Relaxed surfaces of VSiGe (P4/nmm)

Miller indices refer to the conventional cell with roughly a = 3.3 Å, c = 7.7 Å. A slab's termination, or an adsorbate's site, needn't be the most stable one. Unless it was free, the lattice is the bulk crystal's, which may come from another functional.

A (001) slab (16 Ge, 16 Si and 16 V atoms), relaxed in RPBE:
48
Lattice="4.8263 0 0 0 9.6526 0 0 0 28.4081" pbc="T T F"
Ge 1.207 0 7.669
Ge 3.62 2.413 7.669
Ge 1.207 4.826 7.669
Ge 3.62 7.239 7.669
V 3.62 0 8.459
V 1.207 2.413 8.459
V 3.62 4.826 8.459
V 1.207 7.239 8.459
Si 0 1.207 10.393
Si 2.413 1.207 10.393
Si 0 3.62 10.393
Si 2.413 3.62 10.393
Si 0 6.033 10.393
Si 2.413 6.033 10.393
Si 0 8.446 10.393
Si 2.413 8.446 10.393
V 1.207 0 12.229
V 3.62 2.413 12.229
V 1.207 4.826 12.229
V 3.62 7.239 12.229
Ge 3.62 0 13.417
Ge 1.207 2.413 13.417
Ge 3.62 4.826 13.417
Ge 1.207 7.239 13.417
Ge 1.207 0 14.991
Ge 3.62 2.413 14.991
Ge 1.207 4.826 14.991
Ge 3.62 7.239 14.991
V 3.62 0 16.179
V 1.207 2.413 16.179
V 3.62 4.826 16.179
V 1.207 7.239 16.179
Si 0 1.207 18.015
Si 2.413 1.207 18.015
Si 0 3.62 18.015
Si 2.413 3.62 18.015
Si 0 6.033 18.015
Si 2.413 6.033 18.015
Si 0 8.446 18.015
Si 2.413 8.446 18.015
V 1.207 0 19.949
V 3.62 2.413 19.949
V 1.207 4.826 19.949
V 3.62 7.239 19.949
Ge 3.62 0 20.74
Ge 1.207 2.413 20.74
Ge 3.62 4.826 20.74
Ge 1.207 7.239 20.74

A (001) slab with H added as an adsorbate (32 Ge, 1 H, 32 Si and 32 V atoms), relaxed in RPBE with the first 48 atoms held:
97
Lattice="0 9.6526 0 -9.6526 0 0 0 0 28.4081" pbc="T T F"
Ge -8.446 0 6.419
Ge -3.62 0 6.419
Ge -6.033 2.413 6.419
Ge -1.207 2.413 6.419
Ge -8.446 4.826 6.419
Ge -3.62 4.826 6.419
Ge -6.033 7.239 6.419
Ge -1.207 7.239 6.419
V -6.033 0 7.209
V -1.207 0 7.209
V -8.446 2.413 7.209
V -3.62 2.413 7.209
V -6.033 4.826 7.209
V -1.207 4.826 7.209
V -8.446 7.239 7.209
V -3.62 7.239 7.209
Si -7.239 1.207 9.143
Si -4.826 1.207 9.143
Si -2.413 1.207 9.143
Si 0 1.207 9.143
Si -7.239 3.62 9.143
Si -4.826 3.62 9.143
Si -2.413 3.62 9.143
Si 0 3.62 9.143
Si -7.239 6.033 9.143
Si -4.826 6.033 9.143
Si -2.413 6.033 9.143
Si 0 6.033 9.143
Si -7.239 8.446 9.143
Si -4.826 8.446 9.143
Si -2.413 8.446 9.143
Si 0 8.446 9.143
V -8.446 0 10.979
V -3.62 0 10.979
V -6.033 2.413 10.979
V -1.207 2.413 10.979
V -8.446 4.826 10.979
V -3.62 4.826 10.979
V -6.033 7.239 10.979
V -1.207 7.239 10.979
Ge -6.033 0 12.167
Ge -1.207 0 12.167
Ge -8.446 2.413 12.167
Ge -3.62 2.413 12.167
Ge -6.033 4.826 12.167
Ge -1.207 4.826 12.167
Ge -8.446 7.239 12.167
Ge -3.62 7.239 12.167
Ge -8.446 0.001 13.747
Ge -3.62 0.002 13.746
Ge -6.034 2.413 13.747
Ge -1.206 2.413 13.747
Ge -8.446 4.826 13.747
Ge -3.62 4.824 13.746
Ge -6.035 7.239 13.746
Ge -1.205 7.239 13.746
V -6.032 -0.001 14.931
V -1.207 -0.001 14.931
V -8.446 2.413 14.928
V -3.62 2.413 14.928
V -6.032 4.827 14.931
V -1.207 4.827 14.931
V -8.446 7.239 14.928
V -3.62 7.239 14.932
Si -9.651 1.208 16.776
Si -7.241 1.208 16.776
Si -4.829 1.207 16.765
Si -2.411 1.207 16.765
Si -9.651 3.618 16.776
Si -7.241 3.618 16.776
Si -4.829 3.619 16.765
Si -2.411 3.619 16.765
Si -7.24 6.03 16.765
Si -4.826 6.033 16.766
Si -2.413 6.033 16.766
Si 0.001 6.03 16.765
Si -7.24 8.449 16.765
Si -4.826 8.446 16.766
Si -2.413 8.446 16.766
Si 0.001 8.449 16.765
V -8.446 0.011 18.699
V -6.044 2.413 18.699
V -1.196 2.413 18.699
V -8.446 4.816 18.699
V -3.62 4.83 18.704
V -6.03 7.239 18.704
V -1.21 7.239 18.704
V -3.62 9.649 18.704
Ge -3.62 2.413 19.426
Ge -8.446 7.239 19.426
Ge -6.055 0.022 19.484
Ge -1.184 0.022 19.484
Ge -6.055 4.804 19.484
Ge -1.184 4.804 19.484
Ge -3.62 7.239 19.505
Ge -8.446 2.413 19.882
H -8.446 2.413 21.448

A (001) slab with H added as an adsorbate (32 Ge, 1 H, 32 Si and 32 V atoms), relaxed in RPBE with the first 48 atoms held:
97
Lattice="0 9.6526 0 -9.6526 0 0 0 0 28.4081" pbc="T T F"
Ge -8.446 0 6.419
Ge -3.62 0 6.419
Ge -6.033 2.413 6.419
Ge -1.207 2.413 6.419
Ge -8.446 4.826 6.419
Ge -3.62 4.826 6.419
Ge -6.033 7.239 6.419
Ge -1.207 7.239 6.419
V -6.033 0 7.209
V -1.207 0 7.209
V -8.446 2.413 7.209
V -3.62 2.413 7.209
V -6.033 4.826 7.209
V -1.207 4.826 7.209
V -8.446 7.239 7.209
V -3.62 7.239 7.209
Si -7.239 1.207 9.143
Si -4.826 1.207 9.143
Si -2.413 1.207 9.143
Si 0 1.207 9.143
Si -7.239 3.62 9.143
Si -4.826 3.62 9.143
Si -2.413 3.62 9.143
Si 0 3.62 9.143
Si -7.239 6.033 9.143
Si -4.826 6.033 9.143
Si -2.413 6.033 9.143
Si 0 6.033 9.143
Si -7.239 8.446 9.143
Si -4.826 8.446 9.143
Si -2.413 8.446 9.143
Si 0 8.446 9.143
V -8.446 0 10.979
V -3.62 0 10.979
V -6.033 2.413 10.979
V -1.207 2.413 10.979
V -8.446 4.826 10.979
V -3.62 4.826 10.979
V -6.033 7.239 10.979
V -1.207 7.239 10.979
Ge -6.033 0 12.167
Ge -1.207 0 12.167
Ge -8.446 2.413 12.167
Ge -3.62 2.413 12.167
Ge -6.033 4.826 12.167
Ge -1.207 4.826 12.167
Ge -8.446 7.239 12.167
Ge -3.62 7.239 12.167
Ge -8.446 0 13.748
Ge -3.62 0 13.748
Ge -6.033 2.413 13.747
Ge -1.207 2.413 13.747
Ge -8.446 4.826 13.748
Ge -3.62 4.826 13.748
Ge -6.033 7.24 13.747
Ge -1.207 7.239 13.747
V -1.207 0 14.929
V -8.446 2.413 14.929
V -3.62 2.413 14.929
V -6.033 4.828 14.93
V -1.207 4.826 14.929
V -8.444 7.239 14.93
V -3.622 7.239 14.93
V -6.033 9.651 14.93
Si -9.651 1.205 16.769
Si -7.24 1.207 16.763
Si -4.826 1.207 16.763
Si -2.415 1.205 16.769
Si -9.651 3.621 16.769
Si -7.24 3.619 16.763
Si -4.826 3.619 16.763
Si -2.415 3.621 16.769
Si -7.241 6.031 16.766
Si -4.825 6.031 16.766
Si -2.413 6.032 16.763
Si 0 6.032 16.763
Si -7.241 8.448 16.766
Si -4.825 8.448 16.766
Si -2.413 8.446 16.763
Si 0 8.446 16.763
V -8.452 0.005 18.69
V -3.614 0.005 18.69
V -6.033 2.415 18.708
V -1.207 2.414 18.709
V -8.452 4.819 18.69
V -3.613 4.819 18.69
V -1.207 7.24 18.708
V -6.033 7.241 18.775
Ge -6.033 0.011 19.453
Ge -1.207 0.003 19.488
Ge -8.448 2.412 19.488
Ge -3.618 2.412 19.488
Ge -6.033 4.82 19.452
Ge -1.207 4.825 19.488
Ge -8.455 7.238 19.452
Ge -3.611 7.238 19.452
H -6.033 7.217 20.476

A (001) slab (32 Ge, 32 Si and 32 V atoms), relaxed in RPBE with the first 48 atoms held:
96
Lattice="0 9.6526 0 -9.6526 0 0 0 0 28.4081" pbc="T T F"
Ge -8.446 0 6.419
Ge -3.62 0 6.419
Ge -6.033 2.413 6.419
Ge -1.207 2.413 6.419
Ge -8.446 4.826 6.419
Ge -3.62 4.826 6.419
Ge -6.033 7.239 6.419
Ge -1.207 7.239 6.419
V -6.033 0 7.209
V -1.207 0 7.209
V -8.446 2.413 7.209
V -3.62 2.413 7.209
V -6.033 4.826 7.209
V -1.207 4.826 7.209
V -8.446 7.239 7.209
V -3.62 7.239 7.209
Si -7.239 1.207 9.143
Si -4.826 1.207 9.143
Si -2.413 1.207 9.143
Si 0 1.207 9.143
Si -7.239 3.62 9.143
Si -4.826 3.62 9.143
Si -2.413 3.62 9.143
Si 0 3.62 9.143
Si -7.239 6.033 9.143
Si -4.826 6.033 9.143
Si -2.413 6.033 9.143
Si 0 6.033 9.143
Si -7.239 8.446 9.143
Si -4.826 8.446 9.143
Si -2.413 8.446 9.143
Si 0 8.446 9.143
V -8.446 0 10.979
V -3.62 0 10.979
V -6.033 2.413 10.979
V -1.207 2.413 10.979
V -8.446 4.826 10.979
V -3.62 4.826 10.979
V -6.033 7.239 10.979
V -1.207 7.239 10.979
Ge -6.033 0 12.167
Ge -1.207 0 12.167
Ge -8.446 2.413 12.167
Ge -3.62 2.413 12.167
Ge -6.033 4.826 12.167
Ge -1.207 4.826 12.167
Ge -8.446 7.239 12.167
Ge -3.62 7.239 12.167
Ge -8.446 0 13.746
Ge -3.62 0 13.746
Ge -6.033 2.413 13.746
Ge -1.206 2.413 13.746
Ge -8.446 4.826 13.746
Ge -3.62 4.826 13.746
Ge -6.033 7.239 13.746
Ge -1.206 7.239 13.746
V -6.033 0 14.932
V -1.206 0 14.932
V -8.446 2.413 14.932
V -3.62 2.413 14.932
V -6.033 4.826 14.932
V -1.206 4.826 14.932
V -8.446 7.239 14.932
V -3.62 7.239 14.932
Si -7.24 1.207 16.768
Si -4.826 1.207 16.768
Si -2.413 1.207 16.768
Si 0 1.207 16.768
Si -7.24 3.62 16.768
Si -4.826 3.62 16.768
Si -2.413 3.62 16.768
Si 0 3.62 16.768
Si -7.24 6.033 16.768
Si -4.827 6.033 16.768
Si -2.413 6.033 16.768
Si 0 6.033 16.768
Si -7.24 8.446 16.768
Si -4.827 8.446 16.768
Si -2.413 8.446 16.768
Si 0 8.446 16.768
V -8.446 0 18.703
V -3.62 0 18.703
V -6.033 2.413 18.703
V -1.206 2.413 18.703
V -8.446 4.826 18.703
V -3.62 4.826 18.703
V -6.033 7.239 18.703
V -1.207 7.239 18.703
Ge -6.033 0 19.49
Ge -1.207 0 19.49
Ge -8.446 2.413 19.487
Ge -3.62 2.413 19.49
Ge -6.033 4.827 19.49
Ge -1.207 4.827 19.49
Ge -8.446 7.239 19.49
Ge -3.62 7.239 19.491

A (001) slab with OH added as an adsorbate (32 Ge, 1 H, 1 O, 32 Si and 32 V atoms), relaxed in RPBE with the first 48 atoms held:
98
Lattice="0 9.6526 0 -9.6526 0 0 0 0 28.4081" pbc="T T F"
Ge -8.446 0 6.419
Ge -3.62 0 6.419
Ge -6.033 2.413 6.419
Ge -1.207 2.413 6.419
Ge -8.446 4.826 6.419
Ge -3.62 4.826 6.419
Ge -6.033 7.239 6.419
Ge -1.207 7.239 6.419
V -6.033 0 7.209
V -1.207 0 7.209
V -8.446 2.413 7.209
V -3.62 2.413 7.209
V -6.033 4.826 7.209
V -1.207 4.826 7.209
V -8.446 7.239 7.209
V -3.62 7.239 7.209
Si -7.239 1.207 9.143
Si -4.826 1.207 9.143
Si -2.413 1.207 9.143
Si 0 1.207 9.143
Si -7.239 3.62 9.143
Si -4.826 3.62 9.143
Si -2.413 3.62 9.143
Si 0 3.62 9.143
Si -7.239 6.033 9.143
Si -4.826 6.033 9.143
Si -2.413 6.033 9.143
Si 0 6.033 9.143
Si -7.239 8.446 9.143
Si -4.826 8.446 9.143
Si -2.413 8.446 9.143
Si 0 8.446 9.143
V -8.446 0 10.979
V -3.62 0 10.979
V -6.033 2.413 10.979
V -1.207 2.413 10.979
V -8.446 4.826 10.979
V -3.62 4.826 10.979
V -6.033 7.239 10.979
V -1.207 7.239 10.979
Ge -6.033 0 12.167
Ge -1.207 0 12.167
Ge -8.446 2.413 12.167
Ge -3.62 2.413 12.167
Ge -6.033 4.826 12.167
Ge -1.207 4.826 12.167
Ge -8.446 7.239 12.167
Ge -3.62 7.239 12.167
Ge -8.445 0 13.747
Ge -3.621 0 13.747
Ge -6.033 2.414 13.747
Ge -1.207 2.415 13.747
Ge -8.447 4.826 13.746
Ge -3.619 4.826 13.746
Ge -6.033 7.239 13.747
Ge -1.207 7.238 13.747
V -6.033 0.001 14.929
V -1.207 0 14.93
V -8.445 2.414 14.931
V -3.621 2.414 14.931
V -6.033 4.826 14.927
V -1.207 4.826 14.928
V -8.446 7.239 14.93
V -3.62 7.239 14.93
Si -7.238 1.209 16.765
Si -4.827 1.209 16.765
Si -2.413 1.207 16.764
Si 0 1.207 16.764
Si -9.651 3.621 16.764
Si -7.238 3.622 16.775
Si -4.828 3.622 16.775
Si -2.415 3.621 16.764
Si -9.651 6.032 16.764
Si -7.238 6.031 16.773
Si -4.828 6.031 16.773
Si -2.415 6.032 16.764
Si -7.238 8.444 16.763
Si -4.827 8.444 16.763
Si -2.413 8.446 16.764
Si 0 8.446 16.764
V -6.033 2.427 18.706
V -1.207 2.41 18.703
V -8.441 4.827 18.698
V -3.625 4.827 18.698
V -6.033 7.228 18.701
V -1.207 7.243 18.704
V -8.448 9.652 18.701
V -3.618 9.652 18.701
Ge -6.033 0 19.437
Ge -1.207 4.826 19.436
Ge -1.207 0 19.501
Ge -8.43 2.428 19.475
Ge -3.636 2.428 19.475
Ge -8.429 7.224 19.473
Ge -3.637 7.224 19.473
Ge -6.033 4.834 19.821
O -6.033 4.937 21.671
H -6.033 4.041 22.047
